Relaxed structures from a DFT study of interstitial F at the asymmetric 52.2° grain boundary (3 -4 0)/(2 -11 10) (Σ75) in fcc Cu

They can include metastable forms and reference structures, such as a clean host or a free molecule. Learned potentials proposed many of the starting structures, and made any amorphous part.

The boundary with its guest (Cu249F2), relaxed in r2SCAN:
251
Lattice="9.1162 0 -0.0019 2.1037 10.5187 -0.0012 2.0647 1.21 30.2892" pbc="T T T"
Cu 0 0 0
Cu 1.415 7.016 0.038
Cu 6.642 0.48 0.33
Cu 8.061 7.52 0.337
Cu 7.354 4.003 0.355
Cu 4.913 4.479 0.726
Cu 5.607 8.005 0.715
Cu 4.209 0.978 0.751
Cu 1.748 1.46 1.085
Cu 2.454 4.982 1.05
Cu 3.177 8.484 1.12
Cu 8.382 1.951 1.346
Cu 9.116 5.497 1.433
Cu 9.809 8.977 1.408
Cu 5.959 2.442 1.807
Cu 6.658 5.982 1.774
Cu 7.332 9.465 1.788
Cu 4.203 6.448 2.138
Cu 3.516 2.946 2.171
Cu 4.914 9.957 2.216
Cu 1.029 3.447 2.401
Cu 1.764 6.967 2.539
Cu 2.451 10.413 2.488
Cu 7.722 3.96 2.844
Cu 8.389 7.465 2.846
Cu 6.957 0.376 2.861
Cu 5.294 4.431 3.238
Cu 5.905 7.917 3.241
Cu 4.545 0.913 3.307
Cu 2.77 4.897 3.515
Cu 2.112 1.409 3.574
Cu 8.711 1.859 3.724
Cu 3.512 8.416 3.683
Cu 10.122 8.917 3.89
Cu 9.455 5.485 3.957
Cu 6.342 2.393 4.288
Cu 6.982 5.924 4.289
Cu 7.563 9.367 4.337
Cu 4.468 6.305 4.62
Cu 3.981 2.941 4.677
Cu 1.268 3.354 4.791
Cu 5.206 9.926 4.824
Cu 2.778 10.38 4.972
Cu 2.152 6.835 5.077
Cu 8.036 3.952 5.339
Cu 8.565 7.403 5.358
Cu 9.233 10.731 5.422
Cu 6.032 7.71 5.776
Cu 4.82 0.849 5.906
Cu 8.821 1.732 6.031
Cu 5.701 4.624 5.976
Cu 2.89 4.668 5.964
Cu 2.522 1.617 6.051
F 10.337 8.349 6.236
Cu 9.644 5.513 6.535
Cu 3.883 8.686 6.522
Cu 6.524 2.367 6.681
Cu 7.547 9.16 6.936
Cu 4.153 6.342 7.07
Cu 10.111 3.264 7.168
Cu 4.275 3.136 7.325
Cu 1.149 0.334 7.419
Cu 7.485 6.567 7.408
Cu 10.257 9.836 7.662
Cu 7.85 4.16 7.791
Cu 1.963 7.246 7.93
Cu 5.6 10.431 7.901
Cu 8.235 1.693 8.28
Cu 2.387 4.834 8.31
Cu 5.561 7.914 8.317
Cu 6.116 0.418 8.444
Cu 2.52 2.131 8.572
Cu 5.707 5.229 8.576
Cu 8.815 8.255 8.859
Cu 6.117 2.832 9.008
Cu 9.285 5.818 9.045
Cu 3.378 8.967 9.141
Cu 9.628 3.379 9.507
Cu 3.727 6.472 9.543
Cu 0.822 0.827 9.7
Cu 3.998 3.861 9.819
Cu 6.854 9.41 9.822
Cu 4.369 1.39 9.886
Cu 7.125 6.848 9.964
Cu 10.154 9.938 10.18
Cu 7.504 4.424 10.28
Cu 10.683 7.471 10.391
Cu 7.839 1.938 10.59
Cu 1.934 4.983 10.745
Cu 4.796 10.443 10.845
Cu 5.085 7.989 10.897
Cu 2.268 2.451 10.988
Cu 5.386 5.461 11.142
Cu 8.183 10.968 11.347
Cu 5.727 2.971 11.419
Cu 8.558 8.446 11.389
Cu 8.928 5.987 11.584
Cu 2.942 9.055 11.758
Cu 9.268 3.516 11.92
Cu 9.616 1.006 12.03
Cu 3.318 6.55 12.049
Cu 3.647 4.033 12.332
Cu 4.014 1.498 12.415
Cu 6.491 9.5 12.378
Cu 6.811 7.009 12.502
Cu 7.144 4.531 12.766
Cu 9.947 10.037 12.818
Cu 10.338 7.55 12.938
Cu 7.485 2.033 12.972
Cu 10.676 5.065 13.231
Cu 1.913 2.556 13.45
Cu 4.709 8.071 13.416
Cu 4.383 10.55 13.37
Cu 5.054 5.576 13.672
Cu 5.385 3.07 13.886
Cu 8.237 8.562 13.909
Cu 7.86 11.07 13.89
Cu 8.569 6.072 14.103
Cu 11.718 9.104 14.339
Cu 9.26 1.084 14.444
Cu 8.912 3.583 14.376
Cu 2.962 6.605 14.564
Cu 3.298 4.11 14.832
Cu 3.663 1.595 14.926
Cu 6.133 9.602 14.867
Cu 6.474 7.112 15.018
Cu 6.804 4.615 15.271
Cu 7.145 2.125 15.423
Cu 9.616 10.132 15.363
Cu 9.981 7.617 15.457
Cu 10.316 5.122 15.726
Cu 4.019 10.642 15.846
Cu 4.367 8.143 15.913
Cu 1.56 2.623 15.951
Cu 4.709 5.654 16.187
Cu 5.419 0.657 16.4
Cu 5.042 3.164 16.381
Cu 7.893 8.657 16.404
Cu 8.224 6.151 16.618
Cu 11.365 9.17 16.84
Cu 8.895 1.176 16.919
Cu 8.569 3.655 16.873
Cu 2.602 6.662 17.058
Cu 5.793 9.694 17.318
Cu 2.94 4.177 17.351
Cu 3.332 1.689 17.472
Cu 6.134 7.195 17.524
Cu 6.468 4.717 17.787
Cu 6.787 2.226 17.912
Cu 9.264 10.229 17.874
Cu 9.631 7.693 17.958
Cu 9.96 5.176 18.241
Cu 3.662 10.721 18.26
Cu 4.01 8.211 18.369
Cu 10.337 2.671 18.532
Cu 4.351 5.739 18.706
Cu 5.095 0.758 18.943
Cu 4.72 3.281 18.901
Cu 7.551 8.755 18.871
Cu 7.892 6.266 19.148
Cu 11.011 9.275 19.302
Cu 8.483 1.283 19.445
Cu 8.193 3.738 19.393
Cu 11.344 6.743 19.545
Cu 5.44 9.789 19.7
Cu 2.595 4.255 19.899
Cu 5.774 7.302 20.01
Cu 3.124 1.788 20.109
Cu 6.153 4.878 20.325
Cu 8.91 10.336 20.404
Cu 6.425 2.316 20.468
Cu 9.28 7.865 20.471
Cu 12.456 10.899 20.59
Cu 9.551 5.254 20.747
Cu 3.65 8.347 20.783
Cu 9.9 2.76 21.149
Cu 3.994 5.909 21.244
Cu 7.161 8.894 21.282
Cu 4.464 3.472 21.43
Cu 7.571 6.498 21.714
Cu 10.758 9.596 21.717
Cu 7.162 11.309 21.846
Cu 7.718 3.813 21.972
Cu 10.892 6.892 21.98
Cu 5.043 10.034 22.009
Cu 7.679 1.296 22.389
Cu 11.315 4.481 22.36
Cu 5.428 7.567 22.499
Cu 3.021 1.891 22.628
Cu 5.794 5.16 22.882
Cu 12.13 11.392 22.871
Cu 9.003 8.59 22.965
Cu 3.168 8.463 23.122
Cu 9.125 5.384 23.22
Cu 5.731 2.567 23.354
Cu 6.755 9.36 23.609
Cu 9.395 3.04 23.768
Cu 3.634 6.214 23.755
F 2.948 3.379 24.05
Cu 10.757 10.109 24.239
Cu 7.577 7.102 24.314
Cu 10.388 7.059 24.326
Cu 4.458 9.994 24.259
Cu 8.458 10.878 24.384
Cu 7.246 4.016 24.514
Cu 4.045 0.996 24.868
Cu 4.713 4.324 24.932
Cu 5.243 7.774 24.95
Cu 11.126 4.891 25.212
Cu 10.5 1.347 25.318
Cu 8.073 1.801 25.465
Cu 12.01 8.372 25.498
Cu 9.298 8.786 25.612
Cu 8.811 5.421 25.67
Cu 5.716 2.359 25.953
Cu 6.296 5.802 26
Cu 6.937 9.334 26.002
Cu 3.823 6.242 26.333
Cu 3.157 2.81 26.4
Cu 9.767 3.31 26.607
Cu 4.568 9.867 26.565
Cu 11.167 10.318 26.716
Cu 10.508 6.83 26.774
Cu 7.374 3.81 27.049
Cu 8.733 10.814 26.982
Cu 7.984 7.296 27.051
Cu 4.889 4.261 27.443
Cu 5.556 7.767 27.445
Cu 6.321 11.351 27.428
Cu 10.828 1.313 27.801
Cu 11.515 4.759 27.75
Cu 12.249 8.28 27.888
Cu 8.365 1.77 28.074
Cu 9.763 8.78 28.119
Cu 9.076 5.278 28.151
Cu 5.946 2.262 28.502
Cu 6.621 5.745 28.516
Cu 7.32 9.285 28.483
Cu 3.47 2.749 28.882
Cu 4.163 6.23 28.857
Cu 4.896 9.776 28.944
Cu 10.102 3.243 29.17
Cu 10.824 6.744 29.239
Cu 11.53 10.266 29.205
Cu 9.069 10.748 29.539
Cu 7.672 3.722 29.575
Cu 8.365 7.248 29.564
Cu 5.924 7.723 29.934
Cu 5.218 4.207 29.953
Cu 6.636 11.247 29.959
Cu 11.863 4.71 30.251
